Relaxed crystal structures

K7CuF9 (P4/mmm), relaxed in r2SCAN:
{"group": "P4/mmm", "cell": {"a": 3.815, "c": 20.219}, "sites": [["Cu", "1a", 0, 0, 0], ["F", "2f", 0, 0.5, 0], ["K", "2h", 0.5, 0.5, 0.1056], ["F", "2g", 0, 0, 0.1096], ["K", "2g", 0, 0, 0.2388], ["F", "2h", 0.5, 0.5, 0.2378], ["K", "2h", 0.5, 0.5, 0.3691], ["F", "2g", 0, 0, 0.3694], ["K", "1b", 0, 0, 0.5], ["F", "1d", 0.5, 0.5, 0.5]]}

K7CuF9 (R3m), relaxed in r2SCAN:
{"group": "R3m", "cell": {"a": 3.734, "c": 75.141}, "sites": [["Cu", "3a", 0, 0, 0], ["F", "3a", 0, 0, 0.3336], ["F", "3a", 0, 0, 0.0242], ["F", "3a", 0, 0, 0.7302], ["F", "3a", 0, 0, 0.438], ["F", "3a", 0, 0, 0.1459], ["F", "3a", 0, 0, 0.8537], ["F", "3a", 0, 0, 0.5616], ["F", "3a", 0, 0, 0.2694], ["F", "3a", 0, 0, 0.9757], ["K", "3a", 0, 0, 0.3762], ["K", "3a", 0, 0, 0.0841], ["K", "3a", 0, 0, 0.7919], ["K", "3a", 0, 0, 0.4997], ["K", "3a", 0, 0, 0.2076], ["K", "3a", 0, 0, 0.9154], ["K", "3a", 0, 0, 0.6233]]}

K7CuF9 (C2/m), relaxed in r2SCAN:
{"group": "C2/m", "cell": {"a": 6.516, "b": 3.819, "c": 24.645, "beta": 92.79}, "sites": [["K", "2a", 0, 0, 0], ["K", "4i", 0.0752, 0, 0.3712], ["K", "4i", 0.3082, 0, 0.8763], ["K", "4i", 0.3837, 0, 0.2474], ["Cu", "2d", 0, 0.5, 0.5], ["F", "2c", 0, 0, 0.5], ["F", "4i", 0.0377, 0, 0.1855], ["F", "4i", 0.2704, 0, 0.6908], ["F", "4i", 0.3459, 0, 0.0618], ["F", "4i", 0.4218, 0, 0.4274]]}
